Relaxed structures from a DFT study of these cases:
- dicarbonyl(methylcyclopentadienyl)(nitrosyl)molybdenum adsorbed on a full inhibitor layer of butanethiol (bound by BuSH → C4H9S* + ½ H2; 5.9 per nm²) on bare Mo(110)
- the reaction Mo(MeCp)(CO)2(NO) → O* + C8H7MoNO2* (Mo(MeCp)(CO)2(NO) = dicarbonyl(methylcyclopentadienyl)(nitrosyl)molybdenum) at a full inhibitor layer of butanethiol (bound by BuSH → C4H9S* + ½ H2; 5.9 per nm²) on bare Mo(110)
- the reaction [C4H9S]* + Mo(MeCp)(CO)2(NO) → [C4H9S]Mo(MeCp)(CO)(NO)* + CO (Mo(MeCp)(CO)2(NO) = dicarbonyl(methylcyclopentadienyl)(nitrosyl)molybdenum) at a full inhibitor layer of butanethiol (bound by BuSH → C4H9S* + ½ H2; 5.9 per nm²) on bare Mo(110)
- dicarbonyl(methylcyclopentadienyl)(nitrosyl)molybdenum adsorbed on a full inhibitor layer of butanethiol (bound by BuSH → C4H9S* + ½ H2; 5.9 per nm²), less one molecule per cell, on bare Mo(110)
- the reaction Mo(MeCp)(CO)2(NO) → O* + C8H7MoNO2* (Mo(MeCp)(CO)2(NO) = dicarbonyl(methylcyclopentadienyl)(nitrosyl)molybdenum) at a full inhibitor layer of butanethiol (bound by BuSH → C4H9S* + ½ H2; 5.9 per nm²), less one molecule per cell, on bare Mo(110)
- the reaction Mo(MeCp)(CO)2(NO) → Mo(MeCp)(CO)2(NO)* (between the inhibitors; Mo(MeCp)(CO)2(NO) = dicarbonyl(methylcyclopentadienyl)(nitrosyl)molybdenum) at a full inhibitor layer of butanethiol (bound by BuSH → C4H9S* + ½ H2; 5.9 per nm²), less one molecule per cell, on bare Mo(110)
- the reaction [C4H9S]* + Mo(MeCp)(CO)2(NO) → [C4H9S]Mo(MeCp)(CO)(NO)* + CO (Mo(MeCp)(CO)2(NO) = dicarbonyl(methylcyclopentadienyl)(nitrosyl)molybdenum) at a full inhibitor layer of butanethiol (bound by BuSH → C4H9S* + ½ H2; 5.9 per nm²), less one molecule per cell, on bare Mo(110)

They can include metastable forms and reference structures, such as a clean host or a free molecule. Learned potentials proposed many of the starting structures, and made any amorphous part.

A slab (C40H79Mo89NO3S8), relaxed in r2SCAN+rVV10 with the first 44 atoms held:
220
Lattice="12.9631 0 0 -6.1003 11.8623 0 0 0 32.5" pbc="T T F"
Mo 6.482 0 6
Mo 9.15 0.539 6
Mo 11.819 1.078 6
Mo 1.525 1.618 6
Mo 4.194 2.157 6
Mo 6.863 2.696 6
Mo 9.532 3.235 6
Mo -0.762 3.774 6
Mo 1.906 4.314 6
Mo 4.575 4.853 6
Mo 7.244 5.392 6
Mo -3.05 5.931 6
Mo -0.381 6.47 6
Mo 2.288 7.01 6
Mo 4.957 7.549 6
Mo 7.625 8.088 6
Mo -2.669 8.627 6
Mo 0 9.166 6
Mo 2.669 9.706 6
Mo 5.338 10.245 6
Mo -4.957 10.784 6
Mo -2.288 11.323 6
Mo 0 0 8.223
Mo 2.669 0.539 8.223
Mo 5.338 1.078 8.223
Mo 8.007 1.618 8.223
Mo 10.676 2.157 8.223
Mo 0.381 2.696 8.223
Mo 3.05 3.235 8.223
Mo 5.719 3.774 8.223
Mo 8.388 4.314 8.223
Mo -1.906 4.853 8.223
Mo 0.763 5.392 8.223
Mo 3.431 5.931 8.223
Mo 6.1 6.47 8.223
Mo 8.769 7.01 8.223
Mo -1.525 7.549 8.223
Mo 1.144 8.088 8.223
Mo 3.813 8.627 8.223
Mo 6.482 9.166 8.223
Mo -3.813 9.706 8.223
Mo -1.144 10.245 8.223
Mo 1.525 10.784 8.223
Mo 4.194 11.323 8.223
Mo 9.145 0.531 10.448
Mo 1.539 1.593 10.437
Mo 4.208 2.173 10.438
Mo -0.774 3.742 10.446
Mo 1.89 4.331 10.381
Mo -3.038 5.929 10.43
Mo -0.407 6.455 10.446
Mo 2.249 7.006 10.425
Mo 7.619 8.082 10.439
Mo 0.013 9.208 10.413
Mo 2.67 9.743 10.445
Mo 5.352 10.239 10.399
Mo -2.296 11.344 10.429
Mo 6.51 0.004 10.469
Mo 11.788 1.068 10.455
Mo 6.859 2.728 10.456
Mo 9.532 3.232 10.511
Mo 4.59 4.864 10.48
Mo 7.246 5.394 10.53
Mo 4.98 7.522 10.476
Mo -2.68 8.624 10.452
Mo -4.944 10.777 10.47
Mo 5.336 1.097 12.519
Mo 2.991 3.27 12.516
Mo -1.428 7.636 12.529
Mo 3.767 8.597 12.513
Mo 0.387 2.701 12.584
Mo 8.412 4.294 12.612
Mo 0.744 5.344 12.576
Mo -3.716 9.779 12.576
Mo -1.115 10.226 12.616
Mo -6.018 11.818 12.569
Mo 7.988 1.643 12.703
Mo 10.683 2.056 12.685
Mo 3.376 5.965 12.704
Mo 6.154 6.474 12.729
Mo 8.809 7.005 12.729
Mo 1.188 8.109 12.651
Mo 6.44 9.176 12.748
Mo 4.3 11.207 12.727
Mo 2.699 0.631 12.765
Mo -1.93 4.771 12.78
Mo 1.479 10.811 12.759
Mo 5.546 3.837 12.87
N 1.695 6.67 14.057
C 4.743 9.551 14.079
S 4.085 2.16 14.315
S 9.026 0.252 14.43
C 4.611 6.146 14.403
S -2.414 6.552 14.354
S -1.018 3.209 14.45
S 7.387 7.804 14.472
S -4.628 11.197 14.472
S 7.47 3.178 14.564
O 5.574 5.301 14.606
O 0.831 5.676 14.565
S -0.015 9.963 14.736
Mo 3.309 7.415 15.167
O 4.485 9.183 15.305
H 9.095 4.524 15.714
H -1.81 11.211 15.706
H 5.781 0.29 15.787
H 0.006 0.639 15.836
H 9.425 2.798 15.815
C 8.653 3.552 15.941
H -2.968 8.135 15.953
H 6.605 10.762 16.036
C -0.749 11.163 15.964
C -5.596 11.548 16.031
C 3.653 2.266 16.101
H 2.688 2.777 16.108
C -2.648 7.099 16.086
H 7.444 6.202 16.214
H 5.958 7.142 16.206
C 7.039 7.216 16.179
H 2.379 10.602 16.167
C 2.513 11.684 16.183
H 7.648 0.305 16.338
C -1.148 3.194 16.3
H 3.5 1.233 16.407
H 2.801 4.827 16.374
H 0.832 6.606 16.358
H -1.886 3.965 16.514
H 9.487 6.516 16.488
H 11.394 2.223 16.563
H 4.972 3.905 16.554
H -0.687 7.722 16.587
H 0.63 4.334 16.691
C 2.862 5.834 16.747
C 1.808 6.782 16.754
H -0.988 6.017 16.91
H 5.589 2.332 16.986
H 0.801 2.611 17.008
C 4.682 2.939 16.978
C -1.429 7.016 16.968
H 9.84 1.307 17.131
C 0.113 3.459 17.093
H 8.534 8.487 17.12
H 4.431 11.556 17.149
C 9.595 0.251 17.249
H 1.997 0.565 17.288
C 8.056 3.524 17.335
C 3.997 6.466 17.331
C 2.3 7.993 17.285
C 7.538 8.092 17.314
C -4.786 11.576 17.309
H 7.239 4.249 17.409
H 1.737 8.905 17.4
H 6.886 8.96 17.41
H -4.163 10.677 17.385
C -0.552 10.662 17.384
H 7.614 2.541 17.532
H 4.955 5.998 17.489
H -1.052 9.695 17.484
H 4.832 9.542 17.589
H 0.51 10.479 17.569
C 3.647 7.788 17.679
H 9.603 4.778 18.133
H 9.917 3.077 18.303
C 4.479 8.823 18.334
H -2.126 11.836 18.261
H -0.232 0.706 18.419
H 5.563 0.703 18.375
C 4.122 3.102 18.389
H 3.309 3.828 18.355
C 9.125 3.824 18.383
C -1.776 7.345 18.42
H -2.324 8.294 18.449
H 8.302 6.486 18.506
C -1.072 11.613 18.454
C -5.671 11.703 18.544
C 8.983 0.055 18.639
C -0.272 3.682 18.56
H -0.971 4.523 18.611
C 7.572 7.293 18.617
H 6.634 10.83 18.611
H 8.105 0.706 18.729
H 3.669 2.156 18.705
H 2.498 10.896 18.727
H -2.472 6.592 18.807
H 6.61 6.791 18.773
H 5.335 8.392 18.843
H -0.833 2.811 18.919
H 0.098 8.246 19.039
H 3.885 9.365 19.07
H 5.604 4.488 19.158
H 1.493 4.793 19.158
H 0.026 6.51 19.293
C -0.561 7.429 19.333
C 5.143 3.535 19.427
H 5.945 2.8 19.522
H 1.558 3.075 19.55
C 0.898 3.941 19.496
H 10.356 1.35 19.713
H -4.083 8.627 19.715
C 9.951 0.337 19.78
H 1.872 0.873 19.789
C 8.631 3.864 19.821
C 7.917 8.128 19.841
H 4.695 11.508 19.759
C -4.866 11.849 19.828
C -0.923 11.064 19.866
H 7.86 4.624 19.963
H 7.17 8.905 20.02
H -1.497 10.142 19.992
H -4.215 10.986 19.984
H 8.207 2.903 20.121
H 0.122 10.831 20.09
H 4.681 3.657 20.409
H -0.859 7.595 20.371
H 9.454 4.089 20.505
H 0.546 4.156 20.507
H -1.275 11.78 20.611
H 0.586 0.082 20.702
H 7.979 7.511 20.74
H 9.46 0.24 20.75

A slab (C32H72Mo88S8), relaxed in r2SCAN+rVV10 with the first 44 atoms held:
200
Lattice="12.9631 0 0 -6.1003 11.8623 0 0 0 27.5" pbc="T T F"
Mo 6.482 0 6
Mo 9.15 0.539 6
Mo 11.819 1.078 6
Mo 1.525 1.618 6
Mo 4.194 2.157 6
Mo 6.863 2.696 6
Mo 9.532 3.235 6
Mo -0.762 3.774 6
Mo 1.906 4.314 6
Mo 4.575 4.853 6
Mo 7.244 5.392 6
Mo -3.05 5.931 6
Mo -0.381 6.47 6
Mo 2.288 7.01 6
Mo 4.957 7.549 6
Mo 7.625 8.088 6
Mo -2.669 8.627 6
Mo 0 9.166 6
Mo 2.669 9.706 6
Mo 5.338 10.245 6
Mo -4.957 10.784 6
Mo -2.288 11.323 6
Mo 0 0 8.223
Mo 2.669 0.539 8.223
Mo 5.338 1.078 8.223
Mo 8.007 1.618 8.223
Mo 10.676 2.157 8.223
Mo 0.381 2.696 8.223
Mo 3.05 3.235 8.223
Mo 5.719 3.774 8.223
Mo 8.388 4.314 8.223
Mo -1.906 4.853 8.223
Mo 0.763 5.392 8.223
Mo 3.431 5.931 8.223
Mo 6.1 6.47 8.223
Mo 8.769 7.01 8.223
Mo -1.525 7.549 8.223
Mo 1.144 8.088 8.223
Mo 3.813 8.627 8.223
Mo 6.482 9.166 8.223
Mo -3.813 9.706 8.223
Mo -1.144 10.245 8.223
Mo 1.525 10.784 8.223
Mo 4.194 11.323 8.223
Mo 11.794 1.098 10.418
Mo 1.551 1.61 10.437
Mo 6.849 2.708 10.447
Mo 1.887 4.325 10.438
Mo 4.554 4.86 10.442
Mo 7.243 5.388 10.445
Mo 2.29 6.994 10.432
Mo -2.651 8.615 10.432
Mo 0.008 9.168 10.442
Mo 5.368 10.243 10.421
Mo -4.962 10.781 10.436
Mo -2.303 11.347 10.413
Mo 9.139 0.523 10.46
Mo 4.192 2.159 10.475
Mo 9.525 3.239 10.508
Mo -0.773 3.759 10.451
Mo -3.051 5.952 10.451
Mo -0.394 6.453 10.507
Mo 4.97 7.569 10.476
Mo 7.611 8.089 10.466
Mo 2.681 9.697 10.488
Mo 0.411 11.86 10.475
Mo 12.937 0.007 12.545
Mo -3.77 9.707 12.54
Mo -1.169 10.246 12.548
Mo 5.297 1.065 12.601
Mo 10.656 2.119 12.643
Mo 0.387 2.712 12.561
Mo 5.722 3.834 12.645
Mo 8.393 4.332 12.597
Mo 0.838 5.408 12.61
Mo 3.423 5.904 12.578
Mo 6.063 6.472 12.643
Mo 8.78 6.992 12.589
Mo 1.176 8.037 12.624
Mo 3.83 8.625 12.556
Mo 4.216 11.311 12.597
Mo 2.619 0.513 12.713
Mo 3.07 3.249 12.654
Mo -1.495 7.574 12.706
Mo 7.961 1.638 12.78
Mo -1.902 4.881 12.789
Mo 6.52 9.171 12.759
Mo 1.487 10.74 12.759
S -4.969 10.822 14.342
S 8.916 0.085 14.404
S 3.826 1.767 14.433
S -1.021 3.265 14.378
S 0.062 9.374 14.389
S 7.22 3.282 14.495
S -2.747 6.444 14.503
S 6.408 7.647 14.742
H 4.105 8.187 15.397
H 4.563 6.528 15.81
C 4.902 7.568 15.829
H 9.105 3.809 15.863
H 1.312 3.913 15.943
H 7.864 5.074 15.947
H -0.923 7.007 15.942
C 8.037 3.995 16.002
H 0.06 11.122 15.991
H 3.198 0.171 16.078
C 3.263 1.26 16.123
C -2.002 7.111 16.072
H -2.259 8.172 16.067
C -0.195 10.065 16.107
H 6.465 10.614 16.132
C -5.441 10.89 16.142
H 2.255 1.672 16.232
C -0.709 3.25 16.193
C 2.888 11.712 16.229
H 11.014 0.51 16.326
H 0.189 5.197 16.331
H -1.275 10.003 16.267
H 3.083 10.643 16.347
H 0.744 0.08 16.425
H -0.482 2.206 16.424
H 8.002 0.084 16.636
C 0.441 4.157 16.567
H -1.639 3.523 16.699
H 9.843 1.736 16.781
H 8.157 8.945 16.759
C 10.08 0.671 16.874
H -3.566 10.181 16.933
H 5.202 1.371 17.03
H 1.645 9.385 16.979
C -4.64 9.987 17.053
C 4.179 1.708 17.238
H 7.565 2.296 17.237
H -2.443 5.336 17.191
C 5.27 8.008 17.237
C 0.578 9.393 17.217
H 4.216 2.803 17.276
C 7.515 3.391 17.293
C -2.504 6.42 17.321
H 0.28 8.344 17.3
H 5.411 9.095 17.251
H 6.457 3.646 17.419
H 9.398 6.654 17.465
H 6.243 7.573 17.502
H 2.842 4.683 17.816
C 0.798 4.024 18.043
H 3.267 8.012 18.035
H 1.727 5.971 18.242
C 10.254 0.291 18.342
H 1.043 2.977 18.259
H 9.379 3.655 18.318
H 4.142 6.518 18.276
C 4.251 7.606 18.294
C 1.965 4.92 18.424
H -0.649 6.558 18.392
H 4.4 11.085 18.399
H 0.608 11.161 18.446
H 3.706 0.053 18.523
C 8.32 3.878 18.493
C 0.344 10.101 18.55
C -5.036 10.205 18.513
H 12.297 0.981 18.559
C 3.716 1.148 18.581
H 8.251 4.969 18.551
C -1.701 6.819 18.557
H 6.843 10.083 18.613
H -0.078 4.261 18.659
H -1.728 7.908 18.672
H 2.677 1.451 18.757
H -0.729 10.083 18.78
H -4.82 11.243 18.791
H 9.296 0.407 18.863
H 11.088 2.169 19.044
C 11.329 1.102 19.051
H 8.436 8.217 19.194
H -3.246 9.405 19.439
H 2.239 4.813 19.476
C -4.329 9.257 19.468
H 2.206 9.577 19.524
H 5.621 1.285 19.601
C 4.584 1.597 19.745
C 4.653 8.052 19.694
C 1.132 9.485 19.697
H 7.958 2.178 19.791
H 4.577 2.686 19.835
C 7.889 3.268 19.818
H -2.136 5.064 19.757
C -2.191 6.153 19.836
H 0.904 8.421 19.802
H 4.741 9.141 19.756
H -3.231 6.413 20.045
H 5.623 7.631 19.97
H 11.443 0.791 20.092
H 6.855 3.526 20.053
H 3.924 7.736 20.443
H -4.659 9.401 20.499
H 8.517 3.621 20.638
H 0.903 9.973 20.647
H 4.236 1.18 20.693
H -1.592 6.456 20.697

A slab (C40H79Mo89NO3S8), relaxed in r2SCAN+rVV10 with the first 44 atoms held:
220
Lattice="12.9631 0 0 -6.1003 11.8623 0 0 0 32.5" pbc="T T F"
Mo 6.482 0 6
Mo 9.15 0.539 6
Mo 11.819 1.078 6
Mo 1.525 1.618 6
Mo 4.194 2.157 6
Mo 6.863 2.696 6
Mo 9.532 3.235 6
Mo -0.762 3.774 6
Mo 1.906 4.314 6
Mo 4.575 4.853 6
Mo 7.244 5.392 6
Mo -3.05 5.931 6
Mo -0.381 6.47 6
Mo 2.288 7.01 6
Mo 4.957 7.549 6
Mo 7.625 8.088 6
Mo -2.669 8.627 6
Mo 0 9.166 6
Mo 2.669 9.706 6
Mo 5.338 10.245 6
Mo -4.957 10.784 6
Mo -2.288 11.323 6
Mo 0 0 8.223
Mo 2.669 0.539 8.223
Mo 5.338 1.078 8.223
Mo 8.007 1.618 8.223
Mo 10.676 2.157 8.223
Mo 0.381 2.696 8.223
Mo 3.05 3.235 8.223
Mo 5.719 3.774 8.223
Mo 8.388 4.314 8.223
Mo -1.906 4.853 8.223
Mo 0.763 5.392 8.223
Mo 3.431 5.931 8.223
Mo 6.1 6.47 8.223
Mo 8.769 7.01 8.223
Mo -1.525 7.549 8.223
Mo 1.144 8.088 8.223
Mo 3.813 8.627 8.223
Mo 6.482 9.166 8.223
Mo -3.813 9.706 8.223
Mo -1.144 10.245 8.223
Mo 1.525 10.784 8.223
Mo 4.194 11.323 8.223
Mo 11.8 1.09 10.417
Mo 1.532 1.612 10.438
Mo 4.193 2.153 10.429
Mo -0.76 3.754 10.442
Mo 1.9 4.333 10.391
Mo 4.609 4.842 10.441
Mo 2.287 7.034 10.403
Mo 7.63 8.102 10.446
Mo -2.665 8.604 10.439
Mo -0.019 9.19 10.418
Mo 2.666 9.735 10.425
Mo 5.35 10.233 10.425
Mo -4.947 10.794 10.439
Mo -2.317 11.359 10.41
Mo 6.515 0.006 10.457
Mo 9.151 0.518 10.461
Mo 6.873 2.711 10.465
Mo 9.514 3.234 10.537
Mo -3.042 5.927 10.514
Mo -0.403 6.459 10.511
Mo 4.98 7.513 10.461
Mo 7.269 5.401 10.554
Mo 5.32 1.118 12.542
Mo 1.28 8.123 12.543
Mo -1.141 10.237 12.512
Mo 10.694 2.083 12.634
Mo 0.396 2.722 12.576
Mo 2.981 3.273 12.553
Mo 3.402 5.934 12.613
Mo 3.891 8.711 12.63
Mo 6.528 9.168 12.62
Mo -3.738 9.738 12.582
Mo 4.247 11.333 12.638
Mo 6.873 11.817 12.563
Mo 2.677 0.593 12.727
Mo 5.598 3.814 12.671
Mo 0.725 5.391 12.676
Mo 6.142 6.505 12.723
Mo 1.467 10.763 12.719
Mo 7.994 1.587 12.779
Mo 8.342 4.201 12.766
Mo 8.838 7.079 12.762
Mo -1.432 7.627 12.76
Mo -1.878 4.774 12.85
N 1.864 6.648 13.768
O -0.717 6.09 13.897
S 3.952 1.971 14.339
C 4.609 5.887 14.355
S -4.725 11.069 14.399
S 8.883 0 14.488
S -1.011 3.03 14.505
O 5.608 5.096 14.507
S 9.544 5.578 14.453
C 4.281 8.964 14.476
S -0.164 9.41 14.54
S 7.266 7.775 14.563
S 7.379 2.945 14.704
Mo 3.22 6.995 15.176
O 4.382 8.797 15.696
H -2.053 10.362 15.684
H 0.612 5.826 15.767
H -0.635 11.419 15.759
H 2.709 4.175 15.858
C -0.985 10.395 15.917
H 12.85 0.115 16.013
H 9.161 2.017 15.997
H 9.198 3.769 16.011
H 6.679 10.209 15.966
C -5.612 11.068 16.048
C 3.527 1.695 16.102
C 8.55 2.905 16.131
H 7.247 5.908 16.075
H 5.761 6.825 16.143
H -3.437 7.286 16.053
H 2.024 10.247 16.075
H 3.498 0.613 16.218
H 2.512 2.083 16.207
C -3.132 6.247 16.165
C 6.842 6.915 16.17
C 2.28 11.301 16.196
H 11.417 1.486 16.26
C -1.222 2.528 16.283
C 1.511 5.985 16.34
H 7.469 0.006 16.407
C 2.625 5.116 16.38
H -1.089 6.871 16.352
H 10.904 3.128 16.63
H 4.816 3.313 16.697
H -1.334 5.175 16.732
H 9.096 5.73 16.781
C -1.776 6.17 16.831
H 0.485 3.671 16.954
H 5.403 1.729 17.112
H 0.691 1.934 17.089
C 4.496 2.335 17.07
C 1.827 7.152 17.092
H 4.166 10.827 17.102
C -0.036 2.743 17.205
C 3.635 5.749 17.166
H 1.183 8.003 17.235
H 9.817 0.651 17.259
C -0.69 9.883 17.311
H -4.129 10.098 17.264
C -4.75 11.002 17.287
C 3.319 11.496 17.282
H -4.065 11.851 17.31
H 4.611 5.345 17.385
C 7.252 7.619 17.448
H 8.252 8.055 17.383
H -1.155 8.902 17.443
H 0.388 9.742 17.432
C 7.878 2.931 17.491
H 7.139 3.741 17.53
C 3.13 6.987 17.633
H 6.564 8.449 17.624
H 7.322 2.003 17.657
H 4.124 8.849 18.026
C -1.978 6.509 18.316
H -2.221 11.067 18.258
H -0.623 11.779 18.315
C 3.855 2.464 18.445
H 3.01 3.151 18.361
H 9.475 4.026 18.4
H -2.492 7.476 18.395
C -1.164 10.831 18.409
H 9.643 2.301 18.534
H 7.938 5.855 18.475
C 3.82 7.94 18.548
H 12.88 0.088 18.572
C 8.911 3.109 18.598
C 7.212 6.658 18.637
H 6.66 10.209 18.56
C -5.585 11.034 18.565
H 3.431 1.495 18.735
C -0.521 2.811 18.656
H -2.673 5.781 18.747
H 6.237 6.16 18.675
H 2.244 10.253 18.674
C 2.712 11.243 18.662
H 7.999 0.098 18.829
H -1.21 3.657 18.75
H 11.845 1.92 18.879
H -0.088 7.4 18.923
H -0.1 5.646 18.982
H 4.706 7.488 18.989
C -0.708 6.535 19.156
H 5.253 3.902 19.268
H 3.149 8.229 19.36
C 4.804 2.94 19.53
H 1.201 3.83 19.497
H 1.253 2.077 19.664
H 5.62 2.23 19.676
C 0.59 2.943 19.685
H 4.529 10.615 19.668
H 10.284 0.473 19.825
H -4.13 10.051 19.838
C -0.964 10.262 19.806
C -4.729 10.965 19.822
C 3.725 11.343 19.794
H -1.537 9.341 19.941
H -4.035 11.808 19.875
C 8.345 3.158 20.009
C 7.5 7.336 19.968
H 8.504 7.765 19.974
H 0.088 10.024 19.987
H 7.607 3.955 20.116
H -0.951 6.578 20.22
H 6.795 8.15 20.16
H 7.855 2.217 20.271
H 4.29 3.062 20.486
H -1.284 10.969 20.575
H 0.181 3.028 20.694
H 9.137 3.331 20.741
H -5.34 10.98 20.727
H 7.435 6.632 20.8
H 3.258 11.165 20.765

A slab (C40H79Mo89NO3S8), relaxed in r2SCAN+rVV10 with the first 44 atoms held:
220
Lattice="12.9631 0 0 -6.1003 11.8623 0 0 0 32.5" pbc="T T F"
Mo 6.482 0 6
Mo 9.15 0.539 6
Mo 11.819 1.078 6
Mo 1.525 1.618 6
Mo 4.194 2.157 6
Mo 6.863 2.696 6
Mo 9.532 3.235 6
Mo -0.762 3.774 6
Mo 1.906 4.314 6
Mo 4.575 4.853 6
Mo 7.244 5.392 6
Mo -3.05 5.931 6
Mo -0.381 6.47 6
Mo 2.288 7.01 6
Mo 4.957 7.549 6
Mo 7.625 8.088 6
Mo -2.669 8.627 6
Mo 0 9.166 6
Mo 2.669 9.706 6
Mo 5.338 10.245 6
Mo -4.957 10.784 6
Mo -2.288 11.323 6
Mo 0 0 8.223
Mo 2.669 0.539 8.223
Mo 5.338 1.078 8.223
Mo 8.007 1.618 8.223
Mo 10.676 2.157 8.223
Mo 0.381 2.696 8.223
Mo 3.05 3.235 8.223
Mo 5.719 3.774 8.223
Mo 8.388 4.314 8.223
Mo -1.906 4.853 8.223
Mo 0.763 5.392 8.223
Mo 3.431 5.931 8.223
Mo 6.1 6.47 8.223
Mo 8.769 7.01 8.223
Mo -1.525 7.549 8.223
Mo 1.144 8.088 8.223
Mo 3.813 8.627 8.223
Mo 6.482 9.166 8.223
Mo -3.813 9.706 8.223
Mo -1.144 10.245 8.223
Mo 1.525 10.784 8.223
Mo 4.194 11.323 8.223
Mo 4.201 2.155 10.427
Mo 9.521 3.234 10.449
Mo 1.893 4.342 10.425
Mo 7.245 5.36 10.439
Mo -0.405 6.496 10.429
Mo 2.296 6.998 10.42
Mo 4.969 7.537 10.44
Mo 7.604 8.082 10.395
Mo -2.67 8.605 10.435
Mo -0.015 9.157 10.44
Mo 2.658 9.725 10.44
Mo -2.332 11.331 10.421
Mo 0.409 11.833 10.417
Mo 9.153 0.546 10.496
Mo 11.804 1.085 10.503
Mo 1.542 1.613 10.5
Mo 6.87 2.704 10.482
Mo -0.777 3.781 10.465
Mo 4.551 4.836 10.475
Mo -3.042 5.933 10.452
Mo 5.361 10.236 10.474
Mo -4.96 10.771 10.473
Mo 5.372 0.989 12.481
Mo 3.736 8.577 12.548
Mo -1.161 10.241 12.528
Mo 8.062 1.582 12.632
Mo 0.414 2.734 12.646
Mo 8.414 4.318 12.631
Mo -1.89 4.86 12.59
Mo 0.781 5.438 12.589
Mo 6.108 6.439 12.577
Mo 8.73 7.016 12.558
Mo 1.142 8.059 12.585
Mo -3.899 9.704 12.585
Mo 2.765 0.622 12.707
Mo 10.778 2.14 12.723
Mo 5.759 3.698 12.73
Mo 3.459 5.959 12.67
Mo 6.418 9.132 12.731
Mo 1.481 10.754 12.727
Mo 4.138 11.192 12.734
Mo 2.958 3.435 12.754
Mo -1.572 7.598 12.757
Mo 6.855 11.858 12.789
O 5.709 10.615 13.924
N -0.64 1.529 13.951
S 4.262 2.119 14.233
S 4.96 7.587 14.387
S -0.168 9.079 14.359
S -4.385 11.12 14.442
S -3.008 6.538 14.516
S 7.302 3.434 14.606
S 1.471 4.314 14.625
S 2.672 11.805 14.584
H 9.853 4.003 15.037
H 2.518 6.286 15.3
Mo -0.276 2.842 15.458
H 3.551 4.888 15.65
C 10.561 3.733 15.799
C 2.56 5.316 15.804
H 2.895 9.787 15.844
H 8.156 7.283 15.885
H -3.49 8.437 15.931
C 4.348 2.272 16.043
C -3.729 7.38 16.037
H 7.347 9.879 16
H 7.788 5.329 16.058
H -1.16 5.562 16.081
C -5.083 10.823 16.12
C 2.456 10.753 16.105
H 9.98 1.632 16.188
H 4.911 3.183 16.235
C 7.148 4.456 16.168
H 6.109 4.798 16.201
C 4.677 7.45 16.232
H -1.675 8.951 16.176
C -0.607 9.161 16.163
H 1.381 10.632 16.22
H 3.626 7.719 16.348
H -5.818 11.621 16.259
H 4.451 0.172 16.431
H 6.015 0.972 16.423
H 3.32 2.417 16.354
C -1.405 4.562 16.392
H 4.779 6.384 16.433
C 10.587 2.478 16.464
H -0.473 10.204 16.454
C 1.01 1.978 16.581
C 4.969 1.086 16.737
H -0.019 7.184 16.743
H 6.582 8.1 17.028
H 1.231 8.388 16.966
C 0.154 8.216 17.064
H 5.305 9.304 17.146
H -3.4 9.922 17.134
C 5.515 8.231 17.222
C -4.071 10.777 17.248
H 4.131 11.485 17.222
H -3.452 11.669 17.229
H 7.065 2.611 17.257
H 8.599 3.426 17.346
C 2.208 5.442 17.275
H 9.509 5.683 17.319
C -3.271 6.761 17.343
C 7.521 3.6 17.365
H 1.143 5.259 17.403
H -2.189 6.865 17.441
C 3.055 11.346 17.362
H 8.729 0.479 17.542
C 11.508 2.551 17.533
C -0.854 3.844 17.488
O 1.602 1.682 17.563
H 2.359 6.484 17.576
H 2.839 3.504 17.958
H 4.086 4.732 18.013
C 4.86 1.291 18.247
H -0.133 4.185 18.213
C 3.021 4.547 18.202
H 11.683 0.547 18.289
H 3.803 1.371 18.512
H 5.309 2.253 18.511
H 7.944 7.203 18.51
C -0.276 8.411 18.519
H 3.337 9.521 18.461
C 11.709 1.577 18.638
C 9.028 7.34 18.582
C 5.158 7.702 18.622
H -3.771 8.417 18.619
H -1.367 8.355 18.582
H 7.584 9.773 18.613
H 1.729 10.178 18.568
C 2.785 10.457 18.573
C -4.799 10.696 18.586
H -5.517 11.514 18.633
C 7.151 4.171 18.728
H 5.537 6.678 18.714
H 4.067 7.609 18.68
H 6.563 0.064 18.763
H 6.061 4.255 18.82
H 7.542 5.186 18.828
H -0.022 9.426 18.825
H -1.093 11.093 18.838
C 5.512 0.176 19.039
H -0.3 1.746 19.137
H 0.092 6.399 19.245
H 10.91 1.697 19.376
C 0.352 7.43 19.493
H 1.441 7.509 19.477
H 5.458 9.605 19.625
C 2.73 4.756 19.68
H 7.297 2.28 19.778
H 8.792 3.212 19.76
C 7.704 3.292 19.843
H 9.434 5.62 19.847
C 5.643 8.543 19.797
H -3.093 10.028 19.775
C -3.885 10.782 19.8
H -3.404 11.761 19.848
H 1.68 4.557 19.911
C -3.415 6.706 19.867
C 3.114 11.106 19.91
H 8.644 0.167 20.044
H 2.949 5.779 19.999
H -2.352 6.917 20.002
H 6.711 8.417 19.978
H 4.171 11.362 19.988
H 5.463 0.353 20.116
H 3.332 4.082 20.293
H 0.02 7.623 20.516
H 9.016 7.081 20.743
H 5.118 8.264 20.713
H 2.872 10.44 20.741
H -4.447 10.639 20.726
H 7.475 3.684 20.835
C 6.152 5.844 21.697
O 5.143 5.549 22.103
